Relaxed crystal structures

Li2RaBaH6 (Fm-3m), relaxed in r2SCAN:
{"group": "Fm-3m", "cell": {"a": 8.118}, "sites": [["Ba", "4a", 0, 0, 0], ["Ra", "4b", 0.5, 0.5, 0.5], ["Li", "8c", 0.25, 0.25, 0.25], ["H", "24d", 0, 0.25, 0.25]]}

Li2RaBaH6 (P4/mmm), relaxed in r2SCAN:
{"group": "P4/mmm", "cell": {"a": 5.74, "c": 4.054}, "sites": [["Ba", "1a", 0, 0, 0], ["Ra", "1c", 0.5, 0.5, 0], ["Li", "2e", 0, 0.5, 0.5], ["H", "2f", 0, 0.5, 0], ["H", "4k", 0.2458, 0.2458, 0.5]]}

RaBaMgH6 (P3m1), relaxed in r2SCAN:
{"group": "P3m1", "cell": {"a": 5.766, "c": 4.605}, "sites": [["Ba", "1b", "1/3", "2/3", 0.733], ["Ra", "1c", "2/3", "1/3", 0.2674], ["Mg", "1a", 0, 0, -0.0078], ["H", "3d", 0.1705, 0.8295, 0.2157], ["H", "3d", 0.8317, 0.1683, 0.7712]]}

Li2RaBaH6 (P4/mmm), relaxed in r2SCAN:
{"group": "P4/mmm", "cell": {"a": 4.056, "c": 8.119}, "sites": [["Ba", "1a", 0, 0, 0], ["Ra", "1b", 0, 0, 0.5], ["Li", "2h", 0.5, 0.5, 0.2429], ["H", "1c", 0.5, 0.5, 0], ["H", "1d", 0.5, 0.5, 0.5], ["H", "4i", 0, 0.5, 0.2437]]}

Li2RaBaH6 (P63/mmc), relaxed in r2SCAN:
{"group": "P6_3/mmc", "cell": {"a": 5.732, "c": 9.416}, "sites": [["Ba", "2a", 0, 0, 0], ["Ra", "2c", "1/3", "2/3", 0.25], ["Li", "4f", "1/3", "2/3", 0.6171], ["H", "6g", 0.5, 0, 0], ["H", "6h", 0.8294, 0.6588, 0.25]]}
